Relaxed structures from a DFT study of As on N's site at the I2 stacking fault on (0001) in InN (P63mc)

They can include metastable forms and reference structures, such as a clean host or a free molecule. Learned potentials proposed many of the starting structures, and made any amorphous part.

A guest at one site (AsIn96N95), relaxed in r2SCAN:
192
Lattice="10.6427 -6.1446 0 0 12.2892 0 -1.7738 -1.0241 22.9259" pbc="T T T"
In 3.803 -0.147 0.099
In 1.774 3.369 0.099
In 10.387 5.997 0.099
N 5.331 -3.079 2.163
N 8.874 -3.074 2.16
N -0.048 -0.027 2.241
N 3.596 -0.027 2.241
N 7.106 -0.004 2.164
N 1.774 3.129 2.241
N 5.317 3.07 2.16
N 8.86 3.066 2.163
N 7.084 6.141 2.163
N -0.001 6.157 2.163
N 3.549 6.157 2.164
N 1.774 9.223 2.16
In 1.774 1.025 2.793
In 8.838 -5.109 2.892
In 3.554 -2.079 2.891
In 7.098 -2.049 2.858
In 5.352 1.036 2.891
In 8.869 1.025 2.871
In -0.025 4.119 2.892
In 3.572 4.118 2.892
In 7.092 4.096 2.858
In 1.774 7.173 2.858
In 5.322 7.17 2.871
In -0.006 10.21 2.892
N 8.859 -5.114 5.049
N 3.548 -2.06 5.049
N 7.095 -2.048 5.025
N 1.774 1.025 4.981
N 5.332 1.03 5.049
N 8.87 1.025 5.034
N -0.01 4.104 5.049
N 3.558 4.103 5.049
N 7.096 4.098 5.024
N 1.774 7.169 5.025
N 5.322 7.17 5.034
N -0.001 10.23 5.049
In 5.328 -3.073 5.729
In 8.863 -3.068 5.735
In 0.006 0.004 5.698
In 3.541 0.004 5.698
In 7.1 -0.004 5.727
In 1.774 3.066 5.698
In 5.328 3.077 5.735
In 8.863 3.072 5.73
In 7.091 6.14 5.73
In 0.002 6.152 5.729
In 3.546 6.152 5.727
In 1.774 9.211 5.735
N 5.325 -3.071 7.891
N 8.869 -3.072 7.895
N 0.002 0.002 7.869
N 3.545 0.002 7.868
N 7.098 -0.002 7.888
N 1.774 3.07 7.868
N 5.324 3.074 7.894
N 8.866 3.074 7.891
N 0.002 6.148 7.891
N 3.547 6.149 7.888
N 7.095 6.143 7.891
N 1.774 9.217 7.895
In 8.873 -5.123 8.574
In 3.549 -2.043 8.574
In 7.097 -2.047 8.584
In 1.773 1.024 8.569
In 5.319 1.021 8.569
In 8.869 1.025 8.58
In 0.005 4.096 8.574
In 3.543 4.097 8.569
In 7.095 4.097 8.589
In 1.775 7.171 8.584
In 5.322 7.169 8.58
In -0.001 10.247 8.574
N 8.872 -5.122 10.746
N 3.549 -2.046 10.746
N 1.773 1.024 10.741
N 5.32 1.02 10.739
N 8.867 1.026 10.747
N 0.003 4.097 10.746
N 3.543 4.098 10.739
N 5.322 7.167 10.747
N 0 10.245 10.746
N 7.099 -2.047 10.75
N 7.094 4.096 10.757
N 1.777 7.172 10.75
In 7.096 -4.097 11.438
In 1.775 -1.023 11.445
In 5.325 -1.025 11.445
In 8.872 -1.021 11.445
In 0.001 2.049 11.445
In 3.549 2.05 11.433
In 7.09 2.045 11.445
In 1.774 5.125 11.445
In 5.315 5.118 11.445
In 0 8.194 11.439
In 3.552 8.195 11.445
In 8.869 5.121 11.451
N 7.09 -4.093 13.605
N 1.777 -1.025 13.62
N 5.329 -1.027 13.613
N 8.87 -1.016 13.613
N 7.087 2.044 13.613
N 0.001 2.052 13.62
N 3.553 2.052 13.6
N 1.774 5.129 13.613
N 5.313 5.117 13.613
N 8.866 5.119 13.624
N 0 8.187 13.605
N 3.555 8.19 13.613
In 5.322 -3.072 14.319
In 8.858 -3.065 14.296
In 0 0.001 14.311
In 3.56 0.007 14.295
In 7.096 0 14.32
In 1.786 3.08 14.295
In 5.321 3.072 14.319
In 8.867 3.058 14.296
In 0.001 6.145 14.319
In 3.547 6.146 14.32
In 7.082 6.151 14.296
In 1.775 9.205 14.296
N 5.323 -3.073 16.485
N 8.846 -3.056 16.455
N 0 0.001 16.49
N 3.573 0.013 16.454
N 7.095 0 16.485
N 8.866 3.045 16.455
N 1.797 3.088 16.454
N 5.32 3.072 16.484
N 0 6.147 16.485
N 3.547 6.145 16.485
N 7.07 6.157 16.455
N 1.776 9.19 16.455
In 1.813 -1.046 17.092
In 0 2.093 17.092
In 8.83 5.099 17.091
In 7.097 -4.097 17.181
In 5.326 -1.026 17.179
In 8.869 -1.019 17.179
In 3.546 2.048 17.181
In 7.091 2.046 17.179
In 1.774 5.126 17.179
In 5.317 5.118 17.179
In 0 8.196 17.181
In 3.552 8.191 17.179
N 1.826 -1.054 19.242
N 0 2.109 19.242
N 8.817 5.091 19.242
N 5.325 -1.031 19.344
N 8.874 -1.017 19.345
N 7.087 2.049 19.345
N 1.769 5.128 19.344
N 5.318 5.114 19.345
N 3.556 8.194 19.345
N 7.11 -4.104 19.354
N 3.533 2.04 19.354
N 0 8.21 19.353
In 0 0 19.676
In 5.332 -3.078 20.045
In 8.883 -3.068 20.041
In 3.544 -0.013 20.041
In 7.095 0.001 20.029
In 1.76 3.076 20.042
In 5.31 3.067 20.045
In 8.859 3.083 20.041
In 3.547 6.145 20.029
In 7.099 6.132 20.041
In 0 6.158 20.045
In 1.784 9.228 20.041
N 5.349 -3.087 22.216
N 8.832 -2.983 22.212
As 0 0.001 22.182
N 3.643 -0.011 22.213
N 7.095 0 22.192
N 8.81 2.996 22.212
N 5.294 3.057 22.216
N 1.811 3.162 22.213
N 3.547 6.146 22.192
N 6.999 6.133 22.212
N 0 6.177 22.216
N 1.832 9.141 22.212
In 7.123 -4.112 22.913
In 5.385 -1.05 22.918
In 8.86 -0.955 22.917
In 3.519 2.033 22.913
In 7.04 2.007 22.917
In 5.257 5.094 22.917
In 1.782 5.19 22.918
In 0 8.226 22.912
In 3.603 8.152 22.917
